Relaxed structures from a DFT study of the aqueous equilibrium [Hf(C2H3O2)(OH)3(H2O)3] + C2H4O2 ⇌ [Hf(C2H3O2)2(OH)2(H2O)2] + 2 H2O; ligand, in any protonation state: acetate

They can include metastable forms and fragments. Learned potentials proposed many of the starting structures.

A dissolved species (4 C, 12 H, 1 Hf and 8 O atoms, singlet), relaxed in B3LYP-D4 in a continuum of water:
25
pbc="F F F"
Hf 0.919 0.816 0.617
O -1.209 0.572 0.385
C -2.251 0.301 1.096
C -3.532 0.058 0.344
O -2.212 0.241 2.345
H -4.361 -0.161 1.028
H -3.77 0.947 -0.261
H -3.387 -0.782 -0.353
O 1.298 0.133 -1.336
C 1.392 -0.967 -2.019
C 1.699 -0.806 -3.482
O 1.24 -2.09 -1.502
H 1.754 -1.778 -3.987
H 0.92 -0.183 -3.949
H 2.655 -0.27 -3.594
O 2.783 0.815 1.287
O 0.793 2.76 0.187
O 0.788 -1.45 0.999
O 0.251 0.89 2.738
H 3.305 0.392 1.98
H 0.032 3.227 -0.184
H -0.047 -1.782 1.365
H 0.914 -1.889 0.104
H 0.749 0.397 3.409
H -0.723 0.607 2.783

A dissolved species (4 C, 10 H, 1 Hf and 7 O atoms, singlet), relaxed in B3LYP-D4 in a continuum of water:
22
pbc="F F F"
Hf -0.033 -0.065 -1.075
O -1.841 0.121 0.373
C -1.424 -0.858 1.065
C -2.159 -1.358 2.265
O -0.344 -1.429 0.674
H -2.908 -0.63 2.601
H -2.667 -2.296 1.986
H -1.45 -1.591 3.071
O 0.723 1.309 0.61
C 1.936 1.106 0.297
C 3.07 1.766 1.008
O 2.142 0.309 -0.684
H 3.474 2.554 0.351
H 3.875 1.038 1.184
H 2.736 2.216 1.95
O -1.818 -1.187 -1.975
O 0.763 -1.311 -2.446
O -0.475 1.57 -2.11
H -1.697 -1.516 -2.881
H -2.697 -0.776 -1.936
H 1.725 -1.332 -2.548
H -0.931 2.358 -1.782

A dissolved species (4 C, 12 H, 1 Hf and 8 O atoms, singlet), relaxed in B3LYP-D4 in a continuum of water:
25
pbc="F F F"
Hf 0.898 0.813 0.65
O -1.218 0.578 0.365
C -2.279 0.306 1.049
C -3.529 0.024 0.261
O -2.28 0.277 2.299
H -4.377 -0.195 0.921
H -3.761 0.894 -0.373
H -3.346 -0.829 -0.412
O 1.253 0.153 -1.317
C 1.259 -0.935 -2.025
C 1.567 -0.763 -3.487
O 1.022 -2.054 -1.533
H 1.565 -1.727 -4.011
H 0.82 -0.09 -3.935
H 2.55 -0.278 -3.596
O 2.743 0.728 1.366
O 0.856 2.763 0.239
O 0.684 -1.462 1.003
O 0.179 0.922 2.754
H 3.24 0.251 2.042
H 0.139 3.265 -0.171
H 0.801 -1.88 0.097
H 1.358 -1.857 1.579
H 0.654 0.446 3.453
H -0.798 0.648 2.78

A dissolved species (4 C, 12 H, 1 Hf and 8 O atoms, singlet), relaxed in B3LYP-D4 in a continuum of water:
25
pbc="F F F"
Hf 0.574 0.603 0.77
O -0.175 0.82 -1.271
C -0.147 0.161 -2.375
C -0.94 0.74 -3.518
O 0.493 -0.908 -2.514
H -0.83 0.137 -4.428
H -2.002 0.787 -3.23
H -0.608 1.772 -3.709
O -0.012 -0.735 2.505
C -1.063 -1.172 1.927
C -1.998 -2.114 2.613
O -1.284 -0.736 0.753
H -1.45 -2.764 3.308
H -2.562 -2.705 1.88
H -2.712 -1.51 3.198
O 1.47 -1.257 -0.155
O 2.073 1.899 -0.379
O -0.523 2.143 1.404
O 2.193 0.835 1.975
H 2.147 0.418 2.847
H 2.114 1.864 -1.348
H -1.37 2.436 1.042
H 1.193 -1.265 -1.132
H 2.986 1.908 -0.048
H 2.434 -1.356 -0.116

A dissolved species with 12 outer waters (4 C, 36 H, 1 Hf and 20 O atoms, singlet), relaxed in B3LYP-D4 in a continuum of water:
61
pbc="F F F"
Hf -0.291 -0.109 -0.365
O -2.369 -0.658 -0.641
C -3.336 -1.132 0.059
C -4.483 -1.744 -0.698
O -3.332 -1.102 1.314
H -5.294 -2.045 -0.024
H -4.857 -1.026 -1.444
H -4.112 -2.623 -1.249
O 0.062 -0.801 -2.337
C -0.145 -1.881 -3.041
C 0.071 -1.738 -4.524
O -0.48 -2.958 -2.526
H -0.258 -2.637 -5.059
H -0.46 -0.851 -4.897
H 1.145 -1.577 -4.707
O 1.59 0.178 0.296
O -0.645 1.79 -0.864
O -0.023 -2.307 0.045
O -0.954 -0.049 1.714
H 2.134 -0.427 0.846
H -1.227 2.108 -1.596
H -0.285 -2.777 0.891
H -0.262 -2.839 -0.752
H -0.354 -0.463 2.409
H -1.868 -0.455 1.781
O -2.133 2.688 -2.985
H -1.382 2.814 -3.621
H -2.658 1.963 -3.355
O 0.082 3.071 -4.523
H 0.718 2.389 -4.176
H 0.003 2.886 -5.471
O 0.962 3.803 -0.049
H 0.579 4.668 -0.257
H 0.303 3.125 -0.361
O -3.31 -3.493 2.679
H -3.477 -2.631 2.235
H -3.622 -3.374 3.589
O 0.785 1.448 4.597
H 1.488 1.648 5.233
H 1.098 1.826 3.739
O -0.566 -3.41 2.388
H -0.243 -2.691 2.966
H -1.539 -3.461 2.553
O 1.715 2.233 2.135
H 1.482 3.007 1.581
H 1.597 1.474 1.511
O 4.187 1.259 2.869
H 4.318 1.398 3.82
H 3.366 1.76 2.646
O 0.648 -1.074 3.536
H 1.53 -1.171 3.105
H 0.723 -0.249 4.077
O 3.07 -1.147 2.215
H 3.593 -0.355 2.502
H 3.691 -1.889 2.168
O 1.755 1.205 -3.494
H 1.166 0.509 -3.137
H 2.208 1.571 -2.694
O 2.939 2.096 -1.157
H 2.552 1.362 -0.622
H 2.406 2.868 -0.876

A dissolved species with 12 outer waters (4 C, 36 H, 1 Hf and 20 O atoms, singlet), relaxed in B3LYP-D4 in a continuum of water:
61
pbc="F F F"
Hf -0.444 0.652 -0.656
O -2.549 1.013 -0.915
C -3.622 1.154 -0.214
C -4.925 1.059 -0.96
O -3.595 1.353 1.021
H -5.777 1.282 -0.306
H -4.912 1.749 -1.818
H -5.026 0.039 -1.364
O -0.285 -0.244 -2.57
C -0.807 -1.246 -3.223
C -0.374 -1.386 -4.657
O -1.598 -2.044 -2.698
H -0.93 -2.184 -5.162
H -0.514 -0.43 -5.184
H 0.703 -1.615 -4.68
O 1.37 0.108 0.082
O 0.032 2.513 -1.241
O -1.152 -1.415 -0.142
O -0.991 1.181 1.37
H 1.439 -0.803 0.441
H -0.56 3.277 -1.269
H -1.604 -1.706 0.715
H -1.539 -1.853 -0.94
H -0.498 0.922 2.208
H -1.973 1.274 1.506
O 2.436 3.24 -2.318
H 3.109 2.985 -1.649
H 1.571 3.04 -1.883
O 0.532 -2.137 3.214
H 0.977 -2.403 2.375
H 0.876 -2.724 3.903
O -1.812 1.075 4.972
H -0.95 1.01 4.503
H -1.99 2.025 5.041
O 2.709 1.484 1.97
H 2.235 0.977 1.254
H 3.416 0.891 2.268
O -3.623 -0.267 3.353
H -3.767 0.307 2.576
H -3.007 0.244 3.93
O 3.497 -0.227 -1.581
H 2.717 -0.082 -0.986
H 3.157 0.074 -2.456
O 3.297 -2.945 -1.218
H 3.422 -1.99 -1.449
H 2.989 -3.365 -2.035
O -2.076 -2.192 2.164
H -2.631 -1.509 2.62
H -1.226 -2.214 2.657
O 2.157 0.88 -3.765
H 1.293 0.564 -3.434
H 2.274 1.764 -3.341
O 1.34 -2.657 0.673
H 0.495 -2.537 0.2
H 2.026 -2.847 -0.015
O 0.464 0.573 3.456
H 0.576 -0.41 3.421
H 1.307 0.956 3.125
O 4.309 2.244 -0.445
H 3.837 2.169 0.407
H 4.197 1.355 -0.849

A dissolved species with 12 outer waters (4 C, 36 H, 1 Hf and 20 O atoms, singlet), relaxed in B3LYP-D4 in a continuum of water:
61
pbc="F F F"
Hf -0.829 -0.319 0.488
O -1.867 -0.354 -1.428
C -1.863 -1.072 -2.489
C -2.792 -0.647 -3.595
O -1.127 -2.083 -2.616
H -2.749 -1.339 -4.444
H -3.82 -0.594 -3.204
H -2.514 0.365 -3.925
O -1.245 -1.532 2.372
C -2.385 -1.945 1.969
C -3.22 -2.849 2.811
O -2.744 -1.549 0.818
H -2.693 -3.811 2.917
H -4.205 -3.015 2.359
H -3.324 -2.419 3.818
O 0.055 -2.243 -0.282
O 0.474 0.71 -0.95
O -1.791 1.343 1.149
O 0.886 -0.007 1.578
H 0.84 -0.091 2.554
H 0.273 0.894 -1.918
H -2.7 1.559 0.894
H -0.251 -2.337 -1.234
H 1.44 0.878 -0.829
H 1.04 -2.219 -0.262
O 2.749 2.39 4.198
H 3.673 2.122 4.311
H 2.613 2.45 3.218
O 2.903 2.209 -3.247
H 3.514 1.777 -3.862
H 3.084 1.795 -2.372
O 0.165 -2.316 4.668
H -0.403 -2.213 3.876
H 0.542 -1.415 4.752
O 3.183 1.119 -0.718
H 3.031 1.666 0.088
H 3.296 0.198 -0.401
O -1.531 1.687 3.872
H -1.637 1.589 2.893
H -1.477 2.642 4.022
O 0.838 0.372 4.42
H 0.001 0.879 4.289
H 1.553 1.049 4.434
O 0.258 1.411 -3.465
H 1.192 1.723 -3.507
H 0.163 0.782 -4.22
O -0.242 3.66 1.005
H -0.809 2.851 1.019
H -0.331 4.009 0.106
O 2.697 -1.494 0.271
H 3.268 -2.048 0.824
H 2.129 -0.972 0.9
O 0.083 -0.193 -5.71
H -0.066 -1.157 -5.545
H -0.676 0.09 -6.241
O -0.278 -2.842 -5.073
H -0.667 -2.654 -4.183
H -0.988 -3.269 -5.577
O 2.163 2.35 1.535
H 1.423 2.962 1.31
H 1.7 1.467 1.56

A dissolved species with 12 outer waters (4 C, 36 H, 1 Hf and 20 O atoms, singlet), relaxed in B3LYP-D4 in a continuum of water:
61
pbc="F F F"
Hf -0.215 0.136 -0.414
O -1.597 1.005 -1.835
C -1.896 0.954 -3.084
C -2.981 1.895 -3.542
O -1.334 0.175 -3.887
H -3.164 1.805 -4.62
H -3.906 1.673 -2.987
H -2.694 2.928 -3.294
O -0.331 -1.865 0.697
C -1.552 -2.08 0.389
C -2.302 -3.246 0.938
O -2.092 -1.222 -0.376
H -1.647 -4.125 1.002
H -3.193 -3.459 0.335
H -2.618 -2.985 1.962
O 0.286 -1.023 -2.207
O 0.69 2.056 -1.176
O -1.044 1.117 1.162
O 1.704 0.029 0.285
H 1.98 -0.55 1.027
H 0.021 2.793 -1.108
H -1.9 1.58 1.012
H -0.229 -0.701 -3.004
H 1.469 2.361 -0.647
H 1.163 -1.445 -2.483
O -4.495 0.168 -0.459
H -3.719 -0.433 -0.402
H -5.144 -0.197 0.16
O 4.381 -2.506 0.478
H 3.835 -2.203 1.238
H 4.383 -1.731 -0.126
O 0.251 3.431 1.87
H 0.042 3.675 2.784
H -0.194 2.559 1.714
O 2.787 -1.415 2.474
H 1.954 -1.706 2.93
H 3.217 -0.792 3.078
O -1.104 3.997 -0.579
H -0.678 4.084 0.299
H -1.93 3.507 -0.379
O 3.897 -0.315 -1.217
H 3.081 -0.072 -0.697
H 4.38 0.509 -1.375
O 2.637 2.577 0.695
H 2.444 1.61 0.729
H 1.936 2.972 1.259
O 2.823 -4.154 -1.042
H 3.356 -4.912 -1.325
H 3.415 -3.631 -0.44
O 2.574 -2.085 -2.853
H 3.164 -1.431 -2.412
H 2.652 -2.893 -2.289
O -3.341 2.505 0.392
H -3.844 1.713 0.075
H -3.906 2.928 1.055
O -0.786 0.37 3.76
H -0.885 0.655 2.813
H -0.177 1.015 4.151
O 0.346 -2.124 3.399
H 0.078 -2.234 2.462
H -0.047 -1.248 3.631

A dissolved species with 12 outer waters (4 C, 38 H, 1 Hf and 21 O atoms, singlet), relaxed in B3LYP-D4 in a continuum of water:
64
pbc="F F F"
Hf 0.259 0.309 -0.274
O -1.909 0.094 -0.16
C -2.767 -0.875 -0.15
C -4.197 -0.498 0.129
O -2.444 -2.062 -0.357
H -4.849 -1.379 0.114
H -4.256 -0.005 1.111
H -4.537 0.232 -0.622
O -0.14 0.366 -2.414
C -0.066 -0.328 -3.488
C -0.465 0.363 -4.765
O 0.336 -1.518 -3.501
H -0.599 -0.353 -5.585
H -1.384 0.947 -4.609
H 0.335 1.072 -5.034
O 2.229 -0.146 -0.097
O 0.821 2.216 -0.807
O 0.116 -1.916 -0.929
O 0.102 -0.984 1.578
H 2.569 -0.98 0.3
H 1.235 2.328 -1.688
H -0.849 -2.133 -0.762
H 0.246 -1.951 -1.92
H 0.865 -0.988 2.212
H -0.717 -0.986 2.137
O -0.129 1.686 1.524
H -0.27 2.627 1.264
H -0.872 1.491 2.141
O 3.491 0.151 -2.478
H 3.07 0.033 -1.585
H 4.438 0.252 -2.302
O 0.028 -0.88 5.238
H -0.737 -0.904 4.618
H -0.094 -0.068 5.753
O 3.275 -2.37 1.275
H 2.902 -2.042 2.117
H 2.644 -3.064 0.97
O -1.97 -0.939 3.286
H -2.345 -0.032 3.172
H -2.714 -1.558 3.234
O -0.61 4.094 0.267
H 0.006 3.535 -0.296
H -0.134 4.907 0.492
O 2.78 1.472 2.17
H 1.876 1.834 2.198
H 2.763 0.956 1.332
O 2.246 2.462 -3.269
H 2.768 1.653 -3.04
H 2.877 3.194 -3.195
O -2.534 1.659 2.907
H -2.864 2.102 2.083
H -2.633 2.299 3.627
O -3.036 2.648 0.413
H -2.295 3.284 0.337
H -2.657 1.802 0.091
O 1.421 -4.094 0.175
H 0.918 -3.34 -0.215
H 0.81 -4.5 0.808
O 2.096 -0.932 3.42
H 1.451 -0.847 4.162
H 2.396 -0.024 3.188
O 0.456 -3.023 -5.802
H 0.835 -3.869 -5.52
H 0.415 -2.48 -4.979

A dissolved species with 12 outer waters (4 C, 38 H, 1 Hf and 21 O atoms, singlet), relaxed in B3LYP-D4 in a continuum of water:
64
pbc="F F F"
Hf -0.917 0.094 -0.11
O -2.946 -0.593 -0.007
C -3.646 -1.641 0.252
C -5.14 -1.484 0.179
O -3.119 -2.738 0.549
H -5.656 -2.422 0.417
H -5.453 -0.695 0.88
H -5.417 -1.149 -0.833
O -0.667 -1.037 -2.009
C -0.003 -2.033 -2.463
C 0.082 -2.159 -3.961
O 0.554 -2.881 -1.718
H -0.935 -2.213 -4.378
H 0.554 -1.253 -4.37
H 0.655 -3.046 -4.258
O 1.084 0.334 0.032
O -1.271 1.434 -1.644
O -0.551 -2.12 0.496
O -0.97 -0.125 2.194
H 1.673 -0.243 0.572
H -1.28 0.956 -2.487
H -1.463 -2.529 0.537
H -0.07 -2.553 -0.272
H -0.725 0.655 2.746
H -0.449 -0.874 2.563
O -1.447 2.061 0.824
H -1.375 2.929 0.325
H -1.119 2.266 1.732
O 2.837 -1.245 1.483
H 3.012 -1.904 0.767
H 2.219 -1.682 2.106
O 1.064 5.053 1.418
H 1.484 4.159 1.438
H 1.703 5.624 0.966
O 0.371 3.4 -2.329
H 1.185 3.315 -1.81
H -0.204 2.633 -2.034
O 4.157 1.004 2.335
H 3.782 0.147 2.018
H 4.959 1.14 1.809
O 1.397 1.597 -4.331
H 1.821 1.038 -3.64
H 1.004 2.323 -3.806
O 2.544 0.124 -2.269
H 2 0.232 -1.447
H 3.416 0.472 -2.037
O 0.664 -2.256 2.898
H 0.494 -2.962 3.539
H 0.264 -2.546 2.046
O -4.515 -5.068 1.03
H -4.802 -5.026 1.954
H -4.051 -4.212 0.875
O -0.173 2.236 3.201
H 0.703 2.407 2.767
H -0.28 2.87 3.926
O 3.151 -2.937 -0.653
H 2.267 -2.939 -1.078
H 3.323 -3.864 -0.43
O 1.955 2.468 1.561
H 1.588 1.802 0.929
H 2.803 2.065 1.866
O -1.107 4.5 -0.203
H -0.372 4.774 0.398
H -0.647 4.316 -1.05
